Relaxed surfaces of W2OsN (P-6m2)

Miller indices refer to the conventional cell with roughly a = 2.8 Å, c = 7.3 Å. A slab's termination, or an adsorbate's site, needn't be the most stable one. Unless it was free, the lattice is the bulk crystal's, which may come from another functional.

A (0001) slab (4 N, 4 Os and 8 W atoms), relaxed in r2SCAN:
16
Lattice="2.8108 0 0 0 4.8685 0 0 0 29.4429" pbc="T T F"
N 0 0.125 7.713
W 1.405 3.965 8.722
W 0 1.594 8.928
Os 1.405 0.783 11.008
Os 0 3.296 11.056
W 0 1.626 13.253
W 1.405 4.035 13.279
N 1.405 2.427 14.714
N 0 4.861 14.729
W 0 1.601 16.164
W 1.405 4.06 16.19
Os 1.405 0.861 18.387
Os 0 3.217 18.435
W 1.405 4.029 20.515
W 0 1.53 20.721
N 1.405 2.559 21.73

A (0001) slab (2 N, 2 Os and 4 W atoms), relaxed in r2SCAN with the first 3 atoms held:
8
Lattice="2.8108 0 0 -1.4054 2.4343 0 0 0 27.2162" pbc="T T F"
N 0 0 11.046
W 0 1.623 12.495
Os 1.405 0.811 14.721
Os 1.405 0.811 7.489
W 0 1.623 9.569
W 0 1.623 16.929
N 0 0 18.435
W 0 1.623 19.806

A (10-10) slab (6 N, 6 Os and 12 W atoms), relaxed in r2SCAN with the first 8 atoms held:
24
Lattice="2.8108 0 0 0 7.3514 0 0 0 28.5341" pbc="T T F"
N 0 0 12.239
W 1.405 1.449 13.05
W 1.405 5.902 13.05
Os 0 3.676 13.861
N 1.405 0 14.673
W 0 1.449 15.484
W 0 5.902 15.484
Os 1.405 3.676 16.296
N 0 0 7.485
W 1.405 1.394 8.243
W 1.405 5.958 8.243
Os 0 3.676 8.974
N 1.405 0 9.811
W 0 1.449 10.619
W 0 5.903 10.619
Os 1.405 3.676 11.358
N 0 0 17.133
W 1.405 1.466 17.928
W 1.405 5.886 17.928
Os 0 3.676 18.756
W 0 1.48 20.335
W 0 5.872 20.335
N 1.405 0 20.797
Os 1.405 3.676 21.003

A (20-21) slab (9 N, 9 Os and 18 W atoms), relaxed in r2SCAN with the first 15 atoms held:
36
Lattice="2.8108 0 0 1.4054 14.903 0 0 0 25.3835" pbc="T T F"
W 2.811 0.899 10.809
Os 2.811 10.614 10.772
N 1.405 6.855 10.972
W 2.811 5.293 11.536
Os 1.405 2.964 11.973
W 2.811 8.152 12.01
N 1.405 14.108 12.173
W 2.811 12.546 12.737
W 1.405 0.502 13.21
Os 1.405 10.216 13.174
N 2.811 6.457 13.374
W 1.405 4.895 13.938
Os 2.811 2.566 14.375
W 1.405 7.755 14.411
N 2.811 13.71 14.575
N 2.811 0.015 7.483
W 2.811 13.449 7.977
W 1.405 1.273 8.482
Os 1.405 11.073 8.518
N 2.811 7.224 8.644
W 1.405 5.764 9.236
W 1.405 8.581 9.444
Os 2.811 3.373 9.592
N 2.811 14.502 9.783
W 1.405 12.908 10.301
W 1.405 12.148 15.113
W 2.811 0.106 15.605
Os 2.811 9.835 15.592
W 2.811 4.52 16.334
Os 1.405 2.2 16.641
W 2.811 7.458 16.81
N 1.405 5.919 16.986
W 2.811 11.817 17.486
Os 1.405 9.525 17.811
W 2.811 14.726 17.909
N 1.405 13.214 18.189

A (10-11) slab (7 N, 7 Os and 14 W atoms), relaxed in r2SCAN with the first 12 atoms held:
28
Lattice="2.8108 0 0 1.4054 7.744 0 0 0 29.831" pbc="T T F"
N 1.405 6.214 11.992
W 2.811 4.583 12.307
Os 1.405 2.214 12.377
W 2.811 7.334 13.218
N 2.811 5.448 14.303
W 1.405 3.818 14.617
Os 2.811 1.449 14.688
W 1.405 6.569 15.528
N 1.405 4.683 16.613
W 2.811 3.053 16.928
Os 1.405 0.684 16.999
W 2.811 5.804 17.839
N 1.405 7.73 7.409
W 2.811 6.226 7.75
Os 1.406 3.776 7.922
W 1.405 1.213 8.422
N 2.811 6.948 9.664
W 1.405 5.314 9.957
Os 2.811 2.961 10.092
W 2.811 0.343 10.86
N 2.811 3.876 18.935
W 1.405 2.245 19.266
Os 1.405 7.617 19.349
W 1.405 5.023 20.152
Os 2.811 6.939 21.52
W 2.811 1.562 21.588
N 1.405 2.873 22.41
W 2.811 4.406 22.381
